Relaxed structures: Fm-3m Pt(111) on Pnna SnWO4(010)

4 cells of Pt(111) on 1 of SnWO4(010), with [1-21] along [001]; the film is strained by +3.3% and +0.0% in the plane and −2.0% along its normal. The learned potential PET-MAD placed the film on the substrate, for up to three pairs of terminations. DFT then relaxed up to 6 Å on each side of the interface, with the rest of the substrate held and the rest of the film rigid, and the same atoms of each slab alone.

The interface (32 O, 24 Pt, 8 Sn and 8 W atoms), relaxed in r2SCAN+rVV10:
72
Lattice="4.9797 0 0 0 5.5638 0 0 0 50.4" pbc="T T F"
Sn 3.763 3.904 7.352
O 4.376 2.086 8.201
O 0.465 4.723 8.249
O 2.319 0.748 9.334
O 2.748 3.66 9.29
W 3.699 1.724 9.866
W 1.234 4.558 9.908
O 4.814 0.427 10.444
O 0.26 3.183 10.475
O 2.979 2.248 11.536
O 1.988 5.019 11.599
Sn 1.387 1.391 12.767
Sn 3.593 4.173 12.767
O 2.982 0.553 13.984
O 1.998 3.335 13.984
O 0.001 2.081 15.126
O 4.978 4.863 15.126
W 3.735 0.894 15.684
W 1.245 3.675 15.684
O 2.489 2.081 16.241
O 2.491 4.863 16.241
O 4.487 0.553 17.384
O 0.492 3.335 17.384
Sn 1.103 1.391 18.601
Sn 3.877 4.173 18.601
O 4.487 2.229 19.817
O 0.492 5.011 19.817
O 2.489 0.701 20.96
O 2.491 3.483 20.96
W 3.735 1.888 21.517
W 1.245 4.67 21.517
O 0.001 0.701 22.075
O 4.978 3.483 22.075
O 2.982 2.229 23.218
O 1.998 5.011 23.218
Sn 1.387 1.391 24.434
Sn 3.593 4.173 24.434
O 2.969 0.547 25.633
O 2.033 3.287 25.698
O 4.723 2.374 26.711
O 0.156 5.14 26.684
W 3.744 1.016 27.306
W 1.273 3.875 27.314
O 2.628 4.858 27.906
O 2.286 1.955 28.022
O 4.638 0.771 28.891
O 0.513 3.489 28.932
Sn 1.136 1.782 29.863
Pt 2.055 0.406 31.887
Pt 2.062 3.245 31.937
Pt 4.479 1.846 31.996
Pt 4.501 4.62 31.971
Pt 0.398 0.457 34.218
Pt 2.872 1.85 34.233
Pt 0.391 3.244 34.224
Pt 2.869 4.641 34.196
Pt 3.737 0.461 36.432
Pt 1.236 1.854 36.423
Pt 3.738 3.25 36.437
Pt 1.262 4.636 36.42
Pt 2.103 0.463 38.617
Pt 4.593 1.854 38.617
Pt 2.103 3.245 38.617
Pt 4.593 4.636 38.617
Pt 0.458 0.464 40.817
Pt 2.948 1.855 40.817
Pt 0.458 3.246 40.817
Pt 2.948 4.637 40.817
Pt 3.791 0.467 43.058
Pt 1.301 1.858 43.058
Pt 3.791 3.249 43.058
Pt 1.301 4.639 43.058

The slab of Pnna SnWO4(010) alone (32 O, 8 Sn and 8 W atoms), relaxed in r2SCAN+rVV10:
48
Lattice="4.9797 0 0 0 5.5638 0 0 0 35.84" pbc="T T F"
Sn 3.763 3.904 6.674
O 4.376 2.086 7.523
O 0.465 4.723 7.571
O 2.748 3.66 8.611
O 2.319 0.748 8.655
W 3.699 1.724 9.188
W 1.234 4.558 9.23
O 4.814 0.427 9.765
O 0.26 3.183 9.797
O 2.979 2.248 10.858
O 1.988 5.019 10.921
Sn 1.387 1.391 12.089
Sn 3.593 4.173 12.089
O 2.982 0.553 13.305
O 1.998 3.335 13.305
O 0.001 2.081 14.448
O 4.978 4.863 14.448
W 3.735 0.894 15.005
W 1.245 3.675 15.005
O 2.489 2.081 15.563
O 2.491 4.863 15.563
O 4.487 0.553 16.706
O 0.492 3.335 16.706
Sn 1.103 1.391 17.922
Sn 3.877 4.173 17.922
O 4.487 2.229 19.139
O 0.492 5.011 19.139
O 2.489 0.701 20.281
O 2.491 3.483 20.281
W 3.735 1.888 20.839
W 1.245 4.67 20.839
O 0.001 0.701 21.396
O 4.978 3.483 21.396
O 2.982 2.229 22.539
O 1.998 5.011 22.539
Sn 1.387 1.391 23.756
Sn 3.593 4.173 23.756
O 2.99 0.539 24.932
O 2.01 3.312 25.005
O 4.721 2.38 26.056
O 0.154 5.133 26.084
W 3.754 0.998 26.614
W 1.279 3.833 26.664
O 2.237 1.914 27.229
O 2.637 4.834 27.219
O 4.508 0.833 28.286
O 0.598 3.458 28.327
Sn 1.222 1.646 29.15

The strained slab of Fm-3m Pt(111) alone (24 Pt atoms), relaxed in r2SCAN+rVV10:
24
Lattice="4.9797 0 0 0 5.5638 0 0 0 25.6" pbc="T T F"
Pt 1.99 0.48 7.284
Pt 4.481 1.871 7.284
Pt 1.989 3.262 7.284
Pt 4.478 4.652 7.284
Pt 0.37 0.477 9.523
Pt 2.86 1.868 9.523
Pt 0.37 3.259 9.523
Pt 2.86 4.65 9.523
Pt 3.723 0.475 11.715
Pt 1.233 1.866 11.715
Pt 3.723 3.256 11.715
Pt 1.233 4.648 11.715
Pt 2.082 0.474 13.9
Pt 4.572 1.865 13.9
Pt 2.082 3.256 13.9
Pt 4.572 4.647 13.9
Pt 0.437 0.475 16.1
Pt 2.926 1.866 16.1
Pt 0.437 3.257 16.1
Pt 2.926 4.648 16.1
Pt 3.769 0.478 18.341
Pt 1.279 1.869 18.341
Pt 3.769 3.26 18.341
Pt 1.279 4.651 18.341
